Relaxed structures from a DFT study of interstitial H near the interface of amorphous HfO2 on amorphous In3GaZn2O8

They can include metastable forms and reference structures, such as a clean host or a free molecule. Learned potentials proposed many of the starting structures, and made any amorphous part.

A periodic cell (Ga20HHf80In60O320Zn40, charge +1), relaxed in HSE06:
521
Lattice="11 11 0 -11 11 0 0 0 26.6804" pbc="T T T"
O 4.343 5.788 0.329
In 1.714 9.248 0.265
O 4.34 16.777 0.327
In 1.719 20.235 0.266
O -5.954 11.026 0.528
O 5.042 11.034 0.534
O -7.521 8.283 0.72
O 3.473 8.293 0.72
Ga 0.833 4.075 0.751
Ga 0.829 15.073 0.758
O -0.487 5.397 0.919
In -1.349 12.817 0.947
O -0.495 16.392 0.923
In -1.361 1.824 0.953
O 0.402 7.793 1.122
Zn -5.946 12.886 1.087
Zn 5.06 12.891 1.111
O 0.41 18.777 1.123
O -3.973 5.306 1.427
Zn -4.1 7.389 1.415
Zn 6.903 7.408 1.426
O -3.969 16.317 1.43
O -3.574 9.666 1.465
O 7.426 9.67 1.472
O -2.147 7.352 1.566
O -2.142 18.358 1.583
In -1.395 9.396 1.784
In -1.392 20.402 1.791
O 0.601 2.589 1.913
O 0.691 10.224 1.899
In -9.101 11.94 1.917
In 1.902 11.95 1.925
O 0.591 13.587 1.914
O 0.694 21.212 1.895
O 1.94 5.068 1.963
In -6.146 9.515 1.955
In 4.843 9.526 1.959
O 1.938 16.062 1.973
In 3.654 6.535 2.104
In 3.657 17.526 2.105
In -2.106 5.27 2.346
Zn -3.794 11.42 2.262
Zn 7.207 11.417 2.293
Ga 0.726 6.459 2.397
O -7.447 13.16 2.417
O 3.555 13.159 2.442
Zn -5.09 15.138 2.407
Zn 5.93 15.136 2.445
In -2.107 16.277 2.352
Ga 0.73 17.454 2.409
O -1.774 11.416 2.471
O 9.229 11.414 2.481
O -4.568 13.291 2.495
O 6.442 13.289 2.512
O -1.83 3.211 2.769
O -5.621 7.625 2.76
O 5.372 7.634 2.76
O -1.824 14.222 2.796
O -7.891 10.409 2.911
O 3.102 10.415 2.924
Zn 3.015 3.823 3.263
O 2.109 7.359 3.269
Zn 3.009 14.822 3.279
O 2.114 18.36 3.271
O 4.601 5.042 3.442
O 4.596 16.038 3.448
O -5.231 10.71 3.545
O 5.754 10.713 3.55
O -0.513 5.976 3.654
In 1.518 9.253 3.683
O -0.503 16.952 3.671
In 1.524 20.256 3.687
Zn -6.79 11.853 3.812
O -0.761 9.104 3.879
Zn 4.193 11.849 3.854
Zn -3.254 13.452 3.937
O -0.754 20.098 3.885
In -0.004 3.347 3.998
Zn 7.762 13.439 3.966
In -0.021 14.377 4.029
O -3.114 5.63 4.237
O 0.638 1.28 4.314
O 0.637 12.308 4.317
O -3.092 16.636 4.257
In -1.064 11.126 4.496
In 9.919 11.117 4.52
In -5.247 6.579 4.661
In 5.748 6.586 4.659
In -1.78 7.389 4.658
In -1.785 18.397 4.662
O 1.842 3.989 4.753
O 1.833 14.992 4.772
O -3.736 8.094 4.888
O 7.254 8.101 4.875
O -3.004 11.676 4.915
O 7.988 11.677 4.941
In -4.378 9.934 5.318
In 6.598 9.941 5.322
O -7.565 12.318 5.466
O 3.435 12.322 5.511
O -1.208 3.672 5.635
O 3.81 6.908 5.679
O -9.175 9.302 5.741
O 1.809 9.305 5.735
O -3.95 14.115 5.654
O 7.053 14.094 5.679
O -1.222 14.619 5.711
O 3.812 17.901 5.675
Ga -2.919 4.651 5.844
Ga -2.914 15.664 5.863
In 2.583 5.258 6.21
In -9.498 12.1 6.249
In 2.591 16.26 6.224
O -4.694 5.51 6.35
O -6.278 9.693 6.294
O 4.701 9.716 6.325
In 1.49 12.133 6.253
O -4.689 16.525 6.355
O -1.115 7.909 6.542
Ga -7.674 8.462 6.508
Ga 3.314 8.473 6.505
O -0.399 11.038 6.527
O 10.623 11.01 6.529
O -1.119 18.898 6.55
Ga -6.768 11.391 6.835
Ga 4.217 11.409 6.919
In -3.364 12.445 6.859
In 7.599 12.422 6.944
Zn -5.498 14.625 6.864
Zn 5.494 14.593 6.869
Zn 0.281 9.173 6.965
Zn 0.288 20.153 6.967
O -3.613 10.395 7.229
O 7.412 10.359 7.2
O -5.437 12.566 7.332
O 5.54 12.569 7.395
O 3.824 4.263 7.489
O -2.199 5.286 7.451
O 1.004 5.489 7.479
O 3.821 15.253 7.496
O -2.2 16.294 7.474
O 1.014 16.508 7.494
In -0.441 3.949 7.656
In -0.438 14.987 7.702
O 0.829 2.225 7.912
Ga -1.837 7.01 7.928
O -8.247 11.28 7.899
O 2.686 11.294 7.915
O 0.781 13.24 7.933
Ga -1.87 18.037 7.947
O -1.942 2.294 8.064
Zn -4.625 6.031 8.171
O 2.774 8.115 8.236
Zn -4.666 17.07 8.171
O 2.814 19.106 8.247
O -2.106 13.207 8.252
In -0.714 11.575 8.572
In 10.275 11.56 8.565
O -3.446 7.527 8.735
O 7.522 7.551 8.744
O -4.686 15.082 8.812
O 6.329 15.07 8.812
O 0.415 9.75 8.866
O 0.466 20.755 8.856
Zn 1.464 6.709 8.964
Zn 1.47 17.719 8.983
In -3.983 9.576 9.085
In 7.013 9.668 9.086
Zn -5.71 12.276 9.233
O -0.587 7.004 9.283
O -0.602 18.019 9.29
Zn 5.409 12.316 9.41
Zn -8.907 12.939 9.359
Zn 2.114 12.917 9.361
In 4.284 4.469 9.54
In -8.413 9.778 9.517
In 2.596 9.773 9.529
In 4.299 15.46 9.539
O -5.942 10.383 9.577
O 4.99 10.385 9.57
In -2.986 3.336 9.742
O 9.028 10.029 9.729
O 7.278 12.225 9.721
O -0.977 4.22 9.784
O -5.729 6.411 9.823
O 5.257 6.418 9.835
O -2.039 10.136 9.757
In -3.009 14.45 9.828
O -0.968 15.242 9.798
O -7.042 13.455 9.872
O 3.976 13.453 9.881
O 2.644 5.661 10.245
O 2.66 16.652 10.249
Ga -0.508 8.793 10.269
O -4.012 12.441 10.263
Ga -0.509 19.797 10.257
O -0.589 1.189 10.515
O -0.492 12.215 10.516
O 1.305 8.055 10.716
O -8.7 11.444 10.726
O 2.331 11.436 10.737
O 1.316 19.027 10.708
Ga -1.204 5.892 10.767
Ga -1.193 16.916 10.79
In -4.011 7.016 11.01
In 6.995 7.06 10.987
H -4.566 12.447 11.103
In 3.774 18.181 11.118
O 1.634 2.962 11.177
O -2.985 5.258 11.175
In 3.77 7.169 11.153
O -4.374 9.026 11.163
O 6.633 9.076 11.152
O 1.673 13.969 11.188
O -2.996 16.267 11.18
O -1.837 7.672 11.299
In -2.291 11.579 11.347
In 8.51 11.566 11.251
O -1.852 18.656 11.33
O -7.432 9.15 11.506
O 3.561 9.136 11.542
Ga 5.147 10.126 11.537
In -0.405 3.019 11.582
Ga -5.831 10.11 11.552
In -0.345 14.047 11.604
O -2.502 2.691 11.76
Zn -10.257 11.375 11.842
O -2.408 13.724 11.81
Zn 0.82 11.378 11.896
In -7.471 12.92 11.908
In 3.574 12.922 11.922
O 4.039 4.064 12.091
In 2.02 4.78 12.103
O -0.239 9.712 12.073
O 4.052 15.062 12.113
In 2.048 15.788 12.118
O -0.208 20.677 12.078
O -0.134 5.226 12.159
O -5.578 11.904 12.215
O 5.42 11.878 12.221
O -0.114 16.245 12.167
O -5.614 6.744 12.545
O 5.41 6.74 12.547
In 1.308 8.325 12.784
In 1.313 19.315 12.784
Zn -2.959 4.191 12.91
Zn -2.937 15.215 12.94
O -2.963 10.68 13.036
O 8.061 10.691 13.03
In -1.896 8.774 13.083
In -1.884 19.793 13.091
O -0.174 1.514 13.153
O 2.594 6.591 13.152
O -0.193 12.485 13.165
O 2.591 17.594 13.173
Ga 4.975 5.083 13.266
Ga 4.972 16.093 13.282
O 2.593 11.99 13.538
O -5.803 9.868 13.643
O -8.38 12.009 13.554
O 5.203 9.854 13.67
O -0.312 7.488 13.845
O -4.611 15.074 13.79
O 6.39 15.094 13.808
O 1.228 3.929 13.943
O 1.218 14.92 13.941
O -0.307 18.492 13.864
Zn 5.871 8.046 13.986
Zn -5.139 8.054 13.975
O -3.285 7.71 14.08
O 7.729 7.733 14.099
Hf -4.635 11.412 14.248
Hf 6.361 11.414 14.216
Zn -7.633 10.373 14.337
Zn 3.375 10.366 14.331
O -1.802 4.583 14.413
Hf -0.035 5.574 14.367
O -1.792 15.606 14.432
Hf -0.019 16.587 14.383
O -8.764 8.771 14.642
O 2.234 8.765 14.637
Hf 1.193 2.03 14.687
Zn 9.791 11.736 14.701
Hf 1.188 13.024 14.693
Zn -1.199 11.719 14.752
O 4.322 5.301 14.999
O 4.316 16.307 15.013
O -5.784 12.926 15.1
O 5.208 12.924 15.097
Hf 3.131 6.999 15.339
Hf 3.134 18.007 15.349
O 0.506 10.949 15.402
O -10.503 10.957 15.387
O -2.923 11.44 15.41
O 8.077 11.461 15.39
Zn -2.72 6.719 15.578
Zn -2.703 17.728 15.583
O -0.55 2.444 15.663
O -6.106 7.99 15.667
O 4.89 7.977 15.675
O -0.554 13.44 15.669
O 1.481 5.914 15.806
Hf -5.173 14.902 15.776
Hf 5.821 14.899 15.782
O 1.491 16.912 15.822
O -0.995 5.954 16.242
O -5.151 10.757 16.176
O 5.869 10.767 16.186
O -8.532 13.385 16.229
O 2.463 13.376 16.228
O -7.884 10.726 16.288
O 3.128 10.716 16.285
O -0.984 16.961 16.261
Hf -1.742 3.866 16.438
O -4.052 5.454 16.392
O -3.508 13.81 16.385
O 7.484 13.813 16.391
Hf -1.737 14.873 16.448
O -4.039 16.451 16.387
Hf -9.631 9.746 16.683
Hf 1.384 9.735 16.693
Hf -6.661 12.218 16.852
Hf 4.347 12.21 16.852
O -3.354 7.946 17.064
O 7.643 7.944 17.069
O 2.475 7.831 17.244
Hf -5.185 8.935 17.208
Hf 5.813 8.938 17.204
Hf -3.207 11.934 17.338
Hf 7.788 11.925 17.32
O -6.327 14.396 17.341
O 4.658 14.395 17.345
O 2.483 18.839 17.255
O -0.203 8.296 17.384
O -0.2 19.301 17.386
O 0.142 4.125 17.594
Hf 0.647 6.42 17.636
O 0.146 15.12 17.599
O -1.524 10.7 17.679
O 9.473 10.697 17.672
Hf 0.653 17.427 17.65
Hf 2.018 3.325 17.911
Hf 2.028 14.323 17.911
O -1.749 2.094 18.241
O -2.358 4.67 18.215
O -1.747 13.095 18.248
O -2.358 15.667 18.223
Hf -1.954 8.82 18.349
O -5.054 12.276 18.323
O 5.948 12.276 18.326
Hf -1.956 19.82 18.349
Hf -3.914 6.027 18.356
O -5.689 7.396 18.432
O 5.316 7.398 18.437
Hf -3.913 17.03 18.355
O -6.501 9.902 18.527
O 4.5 9.902 18.529
O -3.777 10.034 18.52
O 7.224 10.031 18.524
O -9.71 10.688 18.474
O 1.298 10.68 18.481
O 2.186 5.193 18.704
O -7.634 12.898 18.68
O 3.368 12.89 18.679
O 2.189 16.192 18.711
O 0.9 2.149 19.125
O 0.906 13.146 19.126
Hf -0.512 0.581 19.231
Hf -0.504 11.579 19.236
O -5.014 15.815 19.33
O 5.983 15.813 19.329
Hf -0.942 3.694 19.434
Hf -7.371 8.158 19.405
Hf 3.641 8.159 19.418
Hf -0.936 14.693 19.441
O -0.303 5.896 19.503
O -2.648 7.202 19.501
Hf -5.754 14.003 19.451
Hf 5.246 14 19.452
O -0.304 16.89 19.508
O -2.646 18.199 19.502
O 1.529 7.74 19.759
O 1.517 18.736 19.752
O -0.972 9.5 20
Hf -5.104 10.703 20.035
Hf 5.901 10.705 20.034
O -0.977 20.503 20.001
Hf -8.5 11.69 20.094
Hf 2.506 11.689 20.097
O -4.169 13.446 20.512
O 6.831 13.448 20.516
Hf 1.54 5.796 20.634
Hf 1.54 16.795 20.638
O -1.164 1.96 20.703
O -2.281 4.515 20.729
O 3.641 6.559 20.66
O -8.28 9.729 20.747
O -6.482 12.043 20.727
O 4.522 12.044 20.729
O -1.158 12.956 20.705
O -2.275 15.51 20.737
O 3.635 17.57 20.662
O 2.726 9.731 20.757
O -5.93 9.034 20.907
O 5.072 9.034 20.91
O 0.492 4.009 21.032
O -10.359 11.202 21.002
O 0.645 11.2 21.006
O 0.497 15.006 21.035
Hf -1.689 6.354 21.14
Hf -1.691 17.353 21.143
Hf 0.717 9.088 21.196
O -6.69 14.694 21.157
O 4.305 14.695 21.154
Hf 0.712 20.089 21.195
O -3.677 10.638 21.384
O 7.323 10.641 21.389
O -8.694 12.938 21.719
O 2.309 12.936 21.722
O 0.118 6.994 21.88
O 0.116 17.993 21.881
Hf -3.51 14.496 21.998
Hf 7.496 14.497 21.999
Hf 0.323 2.162 22.078
O -2.947 7.614 22.103
Hf 0.327 13.159 22.081
O -2.949 18.616 22.104
Hf 4.399 5.497 22.239
Hf 4.399 16.497 22.234
O -4.583 5.215 22.392
O -4.583 16.217 22.394
O 2.264 5.645 22.535
O 2.264 16.645 22.538
Hf -7.094 9.145 22.603
Hf 3.907 9.153 22.609
Hf -2.783 9.528 22.666
Hf 8.219 9.529 22.668
Hf -6.841 13.154 22.658
Hf 4.162 13.158 22.659
O 1.97 8.572 22.829
O -0.768 9.409 22.798
O 1.968 19.57 22.825
O -0.766 20.41 22.8
O -2.135 5.365 23.076
O -6.788 11.04 23.122
O 4.214 11.049 23.127
O -2.134 16.371 23.082
O -2.099 2.622 23.28
O -6.199 7.377 23.274
O 4.798 7.383 23.276
O -4.801 13.365 23.261
O 6.201 13.367 23.262
O -2.103 13.625 23.279
O 4.04 4.053 23.642
O 4.042 15.056 23.639
O 0.602 0.687 23.72
O 0.604 11.687 23.721
O 0.43 3.259 23.817
Hf -3.726 6.588 23.802
Hf 1.356 6.873 23.822
O 0.429 14.258 23.818
Hf -3.725 17.592 23.804
Hf 1.354 17.873 23.824
O -2.377 10.917 24.25
O -3.711 8.649 24.265
O 7.293 8.65 24.269
O 8.626 10.916 24.253
Hf -1.279 4.221 24.552
O -7.786 12.828 24.564
O 3.215 12.838 24.567
Hf -1.279 15.22 24.552
Hf -0.479 10.255 24.686
Hf -3.458 12.707 24.673
Hf 7.544 12.706 24.674
Hf -0.477 21.257 24.691
O -7.246 9.206 24.848
O -0.057 5.918 24.909
O 3.755 9.217 24.852
O -4.858 11.2 24.943
O 6.145 11.199 24.946
O -0.06 16.919 24.912
O -5.234 5.811 25.004
O 5.763 5.816 25.002
O 2.818 6.316 25.046
O 2.814 17.312 25.046
O 0.595 8.514 25.242
O 0.595 19.513 25.244
Hf 1.174 1.911 25.256
Hf -6.867 11.12 25.264
Hf 4.136 11.132 25.271
Hf 1.175 12.911 25.258
O -2.958 3.511 25.485
O -2.573 6.249 25.481
O -2.959 14.512 25.484
O -2.578 17.251 25.49
Hf 3.851 4.353 25.607
Hf -6.503 7.395 25.589
Hf 4.497 7.406 25.591
Hf 3.848 15.341 25.606
Hf -3.697 9.895 26.07
Hf 7.307 9.9 26.076
O -0.145 0.582 26.193
O -0.402 3.13 26.209
O -1.694 9.156 26.215
O -0.145 11.578 26.19
O -0.404 14.128 26.207
O -1.691 20.155 26.223
O 2.167 3.518 26.279
Zn -4.241 4.684 26.305
O 2.162 14.518 26.285
Zn -4.227 15.703 26.302
Hf -0.966 7.115 26.36
O -5.729 14.211 26.413
O 5.266 14.193 26.406
Hf -0.965 18.114 26.366
O -8.618 11.291 26.504
O 2.381 11.301 26.507
O -4.953 8.31 26.555
O 6.048 8.315 26.557
O -3.043 11.968 26.632
O 7.959 11.967 26.63
